Relaxed surfaces of ZnCr2O4 (Fd-3m)

Miller indices refer to the conventional cell with roughly a = 8.3 Å. A slab's termination, or an adsorbate's site, needn't be the most stable one. Unless it was free, the lattice is the bulk crystal's, which may come from another functional.

A (100) slab with H added as an adsorbate (16 Cr, 1 H, 32 O and 8 Zn atoms, net moment 1 μB), relaxed in r2SCAN+U with the first 15 atoms held:
57
Lattice="8.3178 0 0 0 8.3178 0 0 0 22.6332" pbc="T T F"
Zn 3.116 1.046 6.626
O 8.219 0.155 6.86
O 6.323 1.927 6.851
O 3.99 4.244 6.861
O 2.238 6.154 6.852
Cr 8.197 2.092 7.041
O 1.894 2.267 6.965
Cr 2.051 4.285 7.049
Cr 4.175 6.114 7.049
O 4.329 8.135 6.968
Cr 6.343 8.31 7.043
O 0.102 4.037 7.103
O 6.123 6.365 7.104
Zn 5.232 3.156 7.846
Zn 0.999 7.242 7.843
O 4.035 1.974 9.049
O 0.069 2.188 8.957
O 1.98 4.072 8.955
Cr 8.303 4.195 9.02
Cr 6.243 6.211 9.023
O 4.25 6.328 8.955
O 6.155 8.217 8.96
Cr 4.183 8.304 9.046
O 2.182 0.111 9.057
Cr 2.043 2.103 9.051
O 6.313 4.231 9.133
O 8.222 6.175 9.13
Zn 7.273 1.043 10.062
Zn 3.091 5.225 10.095
O 4.059 0.067 10.992
O 2.146 2.008 10.996
Cr 2.082 0.007 11.057
Cr 4.133 2.057 11.097
Cr 6.198 4.152 11.076
O 8.195 4.27 11.073
O 6.345 6.13 11.082
Cr 0.053 6.257 11.081
O 1.973 6.397 11.094
O 6.125 2.167 11.169
O 4.22 4.049 11.18
O 0.097 8.25 11.195
Zn 1.046 3.126 12.271
Zn 5.127 7.251 12.258
O 4.21 2.146 13.035
O 2.012 0.003 13.1
Cr 8.251 0.147 13.091
Cr 6.179 1.97 13.073
Cr 4.019 4.15 13.103
O 6.364 0.086 13.236
O 6.046 3.969 13.153
O 0.148 6.473 13.185
O 8.114 2.008 13.269
O 2.159 4.253 13.335
H 2.63 0.688 13.418
O 4.143 6.042 13.359
Cr 2.186 6.224 13.394
Zn 7.193 5.279 13.496

A (100) slab with H added as an adsorbate (16 Cr, 1 H, 32 O and 8 Zn atoms, net moment 1 μB), relaxed in r2SCAN+U with the first 15 atoms held:
57
Lattice="8.3178 0 0 0 8.3178 0 0 0 22.6332" pbc="T T F"
Zn 3.116 1.046 6.626
O 8.219 0.155 6.86
O 6.323 1.927 6.851
O 3.99 4.244 6.861
O 2.238 6.154 6.852
Cr 8.197 2.092 7.041
O 1.894 2.267 6.965
Cr 2.051 4.285 7.049
Cr 4.175 6.114 7.049
O 4.329 8.135 6.968
Cr 6.343 8.31 7.043
O 0.102 4.037 7.103
O 6.123 6.365 7.104
Zn 5.232 3.156 7.846
Zn 0.999 7.242 7.843
O 2.201 0.109 9.034
Cr 2.033 2.088 9.043
O 0.066 2.192 8.955
O 1.978 4.069 8.96
Cr 8.298 4.19 9.021
Cr 6.247 6.214 9.021
O 4.245 6.324 8.96
O 6.149 8.216 8.954
O 4.043 1.982 9.063
O 6.308 4.228 9.142
O 8.232 6.16 9.131
Cr 4.181 8.299 9.052
Zn 7.294 1.016 10.085
Zn 3.107 5.203 10.07
O 4.09 0.077 10.995
O 2.168 2.014 10.99
Cr 4.148 2.041 11.046
Cr 2.063 0.024 11.106
Cr 6.203 4.147 11.085
O 8.185 4.265 11.092
O 6.341 6.132 11.068
Cr 0.021 6.287 11.09
O 0.132 8.213 11.082
O 6.125 2.158 11.19
O 4.216 4.031 11.194
O 2.009 6.345 11.188
Zn 1.055 3.085 12.247
Zn 5.229 7.308 12.275
O 2.083 8.233 13.05
Cr 6.294 1.925 13.099
O 4.178 2.108 13.075
Cr 4.024 4.208 13.093
Cr 2.192 6.281 13.096
O 6.032 3.947 13.164
O 0.195 6.379 13.169
O 6.37 0.093 13.345
O 8.141 2.092 13.339
O 2.164 4.322 13.274
O 4.084 6.078 13.253
Cr 0.063 0.1 13.373
H 3.531 1.436 13.374
Zn 7.443 4.995 13.503

A (100) slab with H added as an adsorbate (16 Cr, 1 H, 32 O and 8 Zn atoms, net moment 1 μB), relaxed in r2SCAN+U with the first 15 atoms held:
57
Lattice="8.3178 0 0 0 8.3178 0 0 0 22.6332" pbc="T T F"
Zn 3.116 1.046 6.626
O 8.219 0.155 6.86
O 6.323 1.927 6.851
O 3.99 4.244 6.861
O 2.238 6.154 6.852
Cr 8.197 2.092 7.041
O 1.894 2.267 6.965
Cr 2.051 4.285 7.049
Cr 4.175 6.114 7.049
O 4.329 8.135 6.968
Cr 6.343 8.31 7.043
O 0.102 4.037 7.103
O 6.123 6.365 7.104
Zn 5.232 3.156 7.846
Zn 0.999 7.242 7.843
O 4.028 1.981 9.048
O 0.068 2.183 8.955
O 1.976 4.073 8.957
Cr 8.295 4.188 9.019
Cr 6.244 6.212 9.022
O 4.245 6.329 8.96
O 6.153 8.211 8.956
Cr 4.182 8.305 9.045
O 2.188 0.108 9.051
Cr 2.032 2.094 9.05
O 6.308 4.237 9.135
O 8.231 6.17 9.134
Zn 7.247 1.062 10.089
Zn 3.107 5.201 10.065
O 4.073 0.085 10.99
O 2.154 2.021 10.997
Cr 4.163 2.061 11.043
Cr 2.076 0.042 11.095
O 6.084 2.182 11.097
Cr 6.206 4.114 11.09
O 8.196 4.263 11.063
O 6.353 6.132 11.094
Cr 0.023 6.25 11.078
O 4.214 4.046 11.189
O 2.004 6.358 11.178
O 0.093 8.236 11.175
Zn 1.013 3.121 12.276
Zn 5.201 7.362 12.25
O 2.023 8.244 13.035
Cr 0.02 0.137 13.091
O 4.15 2.147 13.091
Cr 4.01 4.217 13.084
Cr 2.173 6.277 13.088
O 0.168 6.431 13.148
O 6.003 4.014 13.179
O 4.071 6.107 13.243
O 8.219 1.989 13.334
O 2.154 4.345 13.271
H 3.453 1.535 13.398
Cr 6.252 1.966 13.389
O 6.438 8.312 13.363
Zn 7.039 5.438 13.494

A (100) slab with H added as an adsorbate (16 Cr, 1 H, 32 O and 8 Zn atoms, net moment 1 μB), relaxed in r2SCAN+U with the first 15 atoms held:
57
Lattice="8.3178 0 0 0 8.3178 0 0 0 22.6332" pbc="T T F"
Zn 3.116 1.046 6.626
O 8.219 0.155 6.86
O 6.323 1.927 6.851
O 3.99 4.244 6.861
O 2.238 6.154 6.852
Cr 8.197 2.092 7.041
O 1.894 2.267 6.965
Cr 2.051 4.285 7.049
Cr 4.175 6.114 7.049
O 4.329 8.135 6.968
Cr 6.343 8.31 7.043
O 0.102 4.037 7.103
O 6.123 6.365 7.104
Zn 5.232 3.156 7.846
Zn 0.999 7.242 7.843
O 2.193 0.1 9.044
Cr 2.051 2.081 9.034
O 0.076 2.187 8.955
O 1.982 4.062 8.958
Cr 8.304 4.19 9.026
Cr 6.251 6.215 9.013
O 4.245 6.329 8.959
O 6.149 8.221 8.954
O 4.048 1.978 9.064
O 6.319 4.23 9.135
O 8.236 6.163 9.148
Cr 4.178 8.308 9.053
Zn 7.301 1.015 10.068
Zn 3.098 5.206 10.061
O 4.073 0.076 11
O 2.189 1.973 10.971
O 6.326 6.154 11.041
Cr 4.167 2.055 11.111
Cr 6.211 4.18 11.087
O 8.204 4.249 11.118
Cr 8.313 6.271 11.13
O 0.086 8.221 11.146
Cr 2.043 8.315 11.114
O 6.153 2.167 11.202
O 4.221 4.067 11.185
O 1.985 6.329 11.195
Zn 1.19 2.944 12.233
Zn 5.11 7.2 12.166
Cr 6.192 2.112 13.104
O 4.265 2.246 13.053
O 6.1 4.053 13.118
Cr 4.059 4.198 13.096
Cr 2.13 6.262 13.107
O 1.971 8.191 13.052
O 0.121 6.297 13.183
O 2.124 4.294 13.299
O 4.03 6.116 13.309
Cr 0.048 0.081 13.383
O 6.254 0.098 13.418
O 8.113 2.247 13.437
Zn 7.965 4.464 13.463
H 5.831 8.181 14.253

A (100) slab with H added as an adsorbate (16 Cr, 1 H, 32 O and 8 Zn atoms, net moment 1 μB), relaxed in r2SCAN+U with the first 15 atoms held:
57
Lattice="8.3178 0 0 0 8.3178 0 0 0 22.6332" pbc="T T F"
Zn 3.116 1.046 6.626
O 8.219 0.155 6.86
O 6.323 1.927 6.851
O 3.99 4.244 6.861
O 2.238 6.154 6.852
Cr 8.197 2.092 7.041
O 1.894 2.267 6.965
Cr 2.051 4.285 7.049
Cr 4.175 6.114 7.049
O 4.329 8.135 6.968
Cr 6.343 8.31 7.043
O 0.102 4.037 7.103
O 6.123 6.365 7.104
Zn 5.232 3.156 7.846
Zn 0.999 7.242 7.843
O 4.041 1.972 9.046
Cr 2.047 2.087 9.027
O 0.073 2.187 8.957
O 1.979 4.064 8.96
Cr 8.295 4.193 9.022
Cr 6.249 6.218 9.023
O 4.245 6.328 8.957
O 6.158 8.224 8.956
O 2.196 0.092 9.052
O 6.312 4.237 9.134
O 8.235 6.167 9.148
Cr 4.195 8.303 9.056
Zn 7.295 1.017 10.097
Zn 3.108 5.208 10.063
O 4.073 0.059 11.004
O 2.176 1.967 10.963
Cr 2.064 8.316 11.043
Cr 4.165 2.042 11.089
Cr 6.194 4.182 11.094
O 8.193 4.261 11.103
O 6.326 6.16 11.051
Cr 8.306 6.278 11.13
O 0.134 8.225 11.134
O 6.14 2.185 11.177
O 4.207 4.048 11.176
O 1.99 6.344 11.196
Zn 1.109 2.983 12.163
Zn 5.233 7.268 12.324
O 4.195 2.179 13.032
Cr 6.168 2.017 13.093
O 6.057 4.036 13.116
Cr 4.062 4.16 13.086
Cr 2.153 6.183 13.091
O 2.036 8.252 13.099
O 0.152 6.301 13.183
O 6.314 0.163 13.335
O 2.117 4.284 13.252
O 4.023 6.079 13.275
Cr 8.261 0.133 13.394
H 2.744 0.513 13.433
O 8.102 2.26 13.408
Zn 7.87 4.502 13.483

A (100) slab (16 Cr, 32 O and 8 Zn atoms), relaxed in r2SCAN+U with the first 15 atoms held:
56
Lattice="8.3178 0 0 0 8.3178 0 0 0 22.6332" pbc="T T F"
Zn 3.116 1.046 6.626
O 8.219 0.155 6.86
O 6.323 1.927 6.851
O 3.99 4.244 6.861
O 2.238 6.154 6.852
Cr 8.197 2.092 7.041
O 1.894 2.267 6.965
Cr 2.051 4.285 7.049
Cr 4.175 6.114 7.049
O 4.329 8.135 6.968
Cr 6.343 8.31 7.043
O 0.102 4.037 7.103
O 6.123 6.365 7.104
Zn 5.232 3.156 7.846
Zn 0.999 7.242 7.843
O 0.07 2.186 8.956
O 1.978 4.071 8.957
Cr 8.303 4.188 9.02
Cr 6.241 6.213 9.021
O 4.247 6.329 8.958
O 6.154 8.215 8.958
O 2.187 0.106 9.051
O 4.038 1.976 9.05
Cr 2.046 2.091 9.052
O 6.314 4.231 9.135
O 8.23 6.169 9.134
Cr 4.178 8.309 9.053
Zn 7.272 1.041 10.063
Zn 3.113 5.2 10.067
O 4.07 0.072 10.995
O 2.155 2.01 10.994
Cr 2.081 0.029 11.109
Cr 4.144 2.054 11.109
Cr 6.205 4.151 11.077
O 8.197 4.266 11.079
O 6.346 6.135 11.078
Cr 0.02 6.25 11.076
O 6.138 2.171 11.173
O 4.229 4.056 11.173
O 1.996 6.344 11.173
O 0.087 8.23 11.173
Zn 1.071 3.084 12.282
Zn 5.155 7.316 12.282
O 4.262 2.205 13.027
O 1.963 8.195 13.027
Cr 0.014 0.124 13.082
Cr 6.211 1.957 13.081
Cr 4.038 4.149 13.087
Cr 2.188 6.251 13.087
O 6.053 3.976 13.164
O 0.172 6.424 13.164
O 6.394 0.086 13.271
O 8.149 1.995 13.27
O 2.164 4.315 13.271
O 4.062 6.084 13.272
Zn 7.274 5.197 13.504
